Relaxed structures: Fd-3m ZnGa2O4(111) on Pnnm FeAs2(001)

2 cells of ZnGa2O4(111) on 2 of FeAs2(001), with [1-10] along [010]; the film is strained by +2.8% and +1.1% in the plane and −1.2% along its normal. The learned potential PET-MAD placed the film on the substrate, for up to three pairs of terminations. DFT then relaxed up to 6 Å on each side of the interface, with the rest of the substrate held and the rest of the film rigid, and the same atoms of each slab alone.

The interface (64 As, 32 Fe, 32 Ga, 64 O and 16 Zn atoms), relaxed in r2SCAN+rVV10:
208
Lattice="0 5.9521 0 -10.4822 0 0 0 0 56" pbc="T T F"
As -6.957 0.884 7.598
As -1.716 0.884 7.598
As -8.764 5.07 7.595
As -3.522 5.07 7.595
Fe -7.859 2.978 7.724
Fe -2.618 2.978 7.724
As -9.552 2.15 8.944
As -4.311 2.15 8.944
As -6.167 3.803 8.943
As -0.926 3.803 8.943
Fe -10.479 0.001 8.958
Fe -5.237 0.001 8.958
As -6.927 0.822 10.414
As -1.686 0.822 10.414
Fe -7.861 2.977 10.444
Fe -2.62 2.977 10.444
As -8.791 5.133 10.415
As -3.55 5.133 10.415
Fe -10.48 0.001 11.846
Fe -5.239 0.001 11.846
As -9.543 2.162 11.836
As -4.301 2.162 11.836
As -6.179 3.789 11.836
As -0.938 3.789 11.836
As -6.926 0.818 13.269
As -1.685 0.818 13.269
Fe -7.862 2.976 13.269
Fe -2.621 2.976 13.269
As -8.797 5.134 13.269
As -3.556 5.134 13.269
Fe -5.241 0 14.701
Fe 0 0 14.701
As -9.547 2.158 14.701
As -4.306 2.158 14.701
As -6.177 3.794 14.701
As -0.936 3.794 14.701
As -6.926 0.818 16.133
As -1.685 0.818 16.133
Fe -7.862 2.976 16.133
Fe -2.621 2.976 16.133
As -8.797 5.134 16.133
As -3.556 5.134 16.133
Fe -5.241 0 17.564
Fe 0 0 17.564
As -9.547 2.158 17.564
As -4.306 2.158 17.564
As -6.177 3.794 17.564
As -0.936 3.794 17.564
As -6.926 0.818 18.996
As -1.685 0.818 18.996
Fe -7.862 2.976 18.996
Fe -2.621 2.976 18.996
As -8.797 5.134 18.996
As -3.556 5.134 18.996
Fe -5.241 0 20.428
Fe 0 0 20.428
As -9.547 2.158 20.428
As -4.306 2.158 20.428
As -6.177 3.794 20.428
As -0.936 3.794 20.428
As -6.926 0.818 21.86
As -1.685 0.818 21.86
Fe -7.862 2.976 21.86
Fe -2.621 2.976 21.86
As -8.797 5.134 21.86
As -3.556 5.134 21.86
Fe -5.241 0 23.291
Fe 0 0 23.291
As -9.547 2.158 23.291
As -4.306 2.158 23.291
As -6.177 3.794 23.291
As -0.936 3.794 23.291
As -6.922 0.812 24.724
As -1.694 0.81 24.736
Fe -7.864 2.975 24.741
Fe -2.624 2.975 24.733
As -8.803 5.139 24.716
As -3.558 5.14 24.743
As -9.587 2.153 26.116
As -6.137 3.801 26.129
Fe -0.027 5.931 26.142
Fe -5.232 0.007 26.159
As -4.288 2.159 26.162
As -0.976 3.807 26.156
As -8.811 5.113 27.546
As -6.909 0.834 27.589
Fe -7.772 2.989 27.65
Fe -2.622 2.971 27.62
As -1.728 0.816 27.706
As -3.612 5.147 27.716
As -9.652 2.159 28.685
As -5.959 3.802 28.911
Fe -10.481 0.017 28.958
Fe -5.404 0.03 29.093
As -4.149 2.053 29.082
As -0.902 3.798 29.059
Ga -8.187 0.016 29.823
Zn -2.301 0.163 30.475
Zn -7.698 3.037 30.522
O -3.361 1.823 30.875
O -5.763 0.194 31.05
O -0.402 0.189 30.997
O -0.684 3.232 31.001
O -3.264 4.613 31.107
O -8.415 1.399 31.189
O -5.858 3.179 31.185
O -8.438 4.698 31.227
Ga -10.231 1.608 32.126
Ga -5.011 1.686 32.109
Ga -2.409 3.222 32.063
Ga -10.237 4.654 32.123
Ga -4.933 4.655 32.058
Ga -7.634 0.129 32.461
O -4.086 3.123 33.125
O -9.407 0.147 33.241
O -1.424 1.816 33.161
O -9.54 3.108 33.199
O -4.273 0.202 33.255
O -6.622 1.507 33.33
O -1.375 4.5 33.257
O -6.59 4.772 33.34
Zn -2.374 0.177 33.867
Zn -7.606 3.143 33.888
Ga -5.775 0.163 34.535
Ga -0.626 3.141 34.487
Zn -4.088 3.136 35.11
Zn -9.335 0.159 35.226
O -7.42 0.164 35.737
O -5.065 1.514 35.744
O -10.302 1.786 35.746
O -2.179 3.14 35.737
O -10.306 4.49 35.744
O -5.061 4.761 35.746
O -2.363 0.163 35.842
O -7.604 3.139 35.842
Ga -4.103 0.162 36.87
Ga -6.722 1.651 36.871
Ga -1.483 1.651 36.87
Ga -9.344 3.138 36.87
Ga -6.725 4.627 36.87
Ga -1.481 4.627 36.871
O -5.843 0.162 37.9
O -0.602 3.138 37.9
O -0.786 0.162 38.005
O -3.144 1.515 37.996
O -8.381 1.787 37.997
O -6.027 3.138 38.005
O -8.385 4.492 37.996
O -3.14 4.763 37.997
Zn -9.356 0.164 38.619
Zn -4.115 3.14 38.619
Ga -2.357 0.163 39.244
Ga -7.598 3.139 39.244
Zn -5.837 0.162 39.869
Zn -0.596 3.138 39.869
O -3.926 0.164 40.484
O -1.571 1.514 40.491
O -6.808 1.786 40.493
O -9.167 3.14 40.484
O -6.812 4.49 40.491
O -1.567 4.761 40.493
O -9.351 0.163 40.589
O -4.109 3.139 40.589
Ga -0.609 0.162 41.617
Ga -8.472 1.651 41.618
Ga -3.228 1.651 41.618
Ga -5.85 3.138 41.617
Ga -8.469 4.627 41.618
Ga -3.23 4.627 41.618
O -2.349 0.162 42.648
O -7.59 3.138 42.648
O -10.132 1.515 42.743
O -4.887 1.787 42.744
O -4.891 4.492 42.743
O -10.128 4.763 42.744
O -7.774 0.162 42.752
O -2.533 3.138 42.752
Zn -5.85 0.164 43.445
Zn -0.641 3.14 43.378
Ga -9.305 0.165 43.976
Ga -4.164 3.14 44.015
Zn -2.426 0.165 44.573
Zn -7.551 3.141 44.608
O -0.518 0.165 45.214
O -8.606 1.546 45.201
O -3.303 1.78 45.205
O -5.692 3.139 45.233
O -3.304 4.501 45.201
O -8.606 4.735 45.202
O -5.912 0.163 45.38
O -0.652 3.14 45.493
Ga -10.185 1.585 46.298
Ga -2.526 3.142 46.292
Ga -10.188 4.697 46.296
Ga -7.601 0.162 46.53
Ga -5.08 1.648 46.519
Ga -5.079 4.633 46.519
O -9.418 0.163 47.322
O -4.104 3.141 47.344
O -4.287 0.165 47.435
O -6.739 1.551 47.466
O -6.74 4.725 47.465
O -9.516 3.138 47.637
Zn -2.522 0.167 47.731
O -1.432 1.73 47.664
O -1.433 4.552 47.661
Zn -7.564 3.138 47.755
Ga -0.645 3.141 48.428

The strained slab of Fd-3m ZnGa2O4(111) alone (32 Ga, 64 O and 16 Zn atoms), relaxed in r2SCAN+rVV10:
112
Lattice="0 5.9521 0 -10.4822 0 0 0 0 32" pbc="T T F"
Ga -9.314 0.159 6.826
Zn -2.402 0.159 7.513
Zn -7.449 3.135 7.509
O -0.449 0.159 7.602
O -8.531 1.574 7.571
O -8.531 4.695 7.57
O -3.237 1.742 7.791
O -5.687 3.135 7.813
O -3.237 4.526 7.79
O -5.872 0.159 7.895
O -0.559 3.134 7.917
Ga -4.902 1.651 8.737
Ga -2.377 3.135 8.727
Ga -4.901 4.618 8.736
Ga -10.271 4.553 8.95
Ga -7.443 0.159 8.961
Ga -10.271 1.717 8.951
O -9.315 0.159 9.752
O -4.065 3.135 9.871
O -4.284 0.159 10.015
O -6.662 1.521 10.041
O -1.368 1.755 10.043
O -9.455 3.135 10.029
O -1.369 4.515 10.041
O -6.662 4.749 10.042
Zn -2.424 0.159 10.645
Zn -7.547 3.135 10.676
Ga -5.808 0.159 11.241
Ga -0.665 3.135 11.275
Zn -4.117 3.135 11.812
Zn -9.329 0.159 11.878
O -7.437 0.162 12.493
O -5.082 1.512 12.5
O -10.319 1.783 12.502
O -2.196 3.138 12.493
O -10.323 4.488 12.5
O -5.078 4.759 12.502
O -2.379 0.161 12.598
O -7.62 3.137 12.598
Ga -4.12 0.16 13.626
Ga -6.739 1.649 13.628
Ga -1.5 1.649 13.627
Ga -9.361 3.136 13.626
Ga -6.741 4.625 13.627
Ga -1.497 4.625 13.628
O -5.86 0.16 14.657
O -0.619 3.136 14.657
O -0.803 0.16 14.761
O -3.161 1.513 14.752
O -8.397 1.785 14.753
O -6.044 3.136 14.761
O -8.402 4.489 14.752
O -3.156 4.761 14.753
Zn -9.373 0.161 15.375
Zn -4.132 3.137 15.375
Ga -2.373 0.16 16.001
Ga -7.615 3.137 16.001
Zn -5.854 0.16 16.625
Zn -0.612 3.136 16.625
O -3.943 0.162 17.241
O -1.588 1.512 17.247
O -6.825 1.783 17.249
O -9.184 3.138 17.241
O -6.829 4.488 17.247
O -1.584 4.759 17.249
O -9.367 0.161 17.346
O -4.126 3.137 17.346
Ga -0.626 0.16 18.374
Ga -8.488 1.649 18.374
Ga -3.244 1.649 18.375
Ga -5.867 3.136 18.374
Ga -8.486 4.625 18.375
Ga -3.247 4.625 18.374
O -2.366 0.16 19.404
O -7.607 3.136 19.404
O -7.791 0.16 19.509
O -10.149 1.513 19.499
O -4.903 1.785 19.501
O -2.55 3.136 19.509
O -4.908 4.489 19.499
O -10.145 4.761 19.501
Zn -0.658 3.138 20.134
Zn -5.867 0.161 20.201
Ga -9.322 0.163 20.732
Ga -4.18 3.138 20.771
Zn -2.442 0.163 21.33
Zn -7.567 3.138 21.364
O -0.535 0.163 21.971
O -8.622 1.543 21.958
O -3.32 1.777 21.962
O -5.709 3.137 21.99
O -3.321 4.499 21.958
O -8.622 4.733 21.958
O -5.929 0.161 22.137
O -0.669 3.138 22.249
Ga -2.543 3.14 23.048
Ga -10.202 1.583 23.055
Ga -10.204 4.695 23.052
Ga -7.618 0.16 23.287
Ga -5.097 1.645 23.275
Ga -5.096 4.631 23.276
O -9.435 0.161 24.079
O -4.121 3.139 24.1
O -4.304 0.163 24.192
O -6.756 1.549 24.223
O -6.757 4.723 24.221
O -1.448 1.727 24.421
O -9.533 3.136 24.393
O -1.45 4.55 24.418
Zn -2.539 0.164 24.488
Zn -7.581 3.136 24.511
Ga -0.661 3.139 25.184
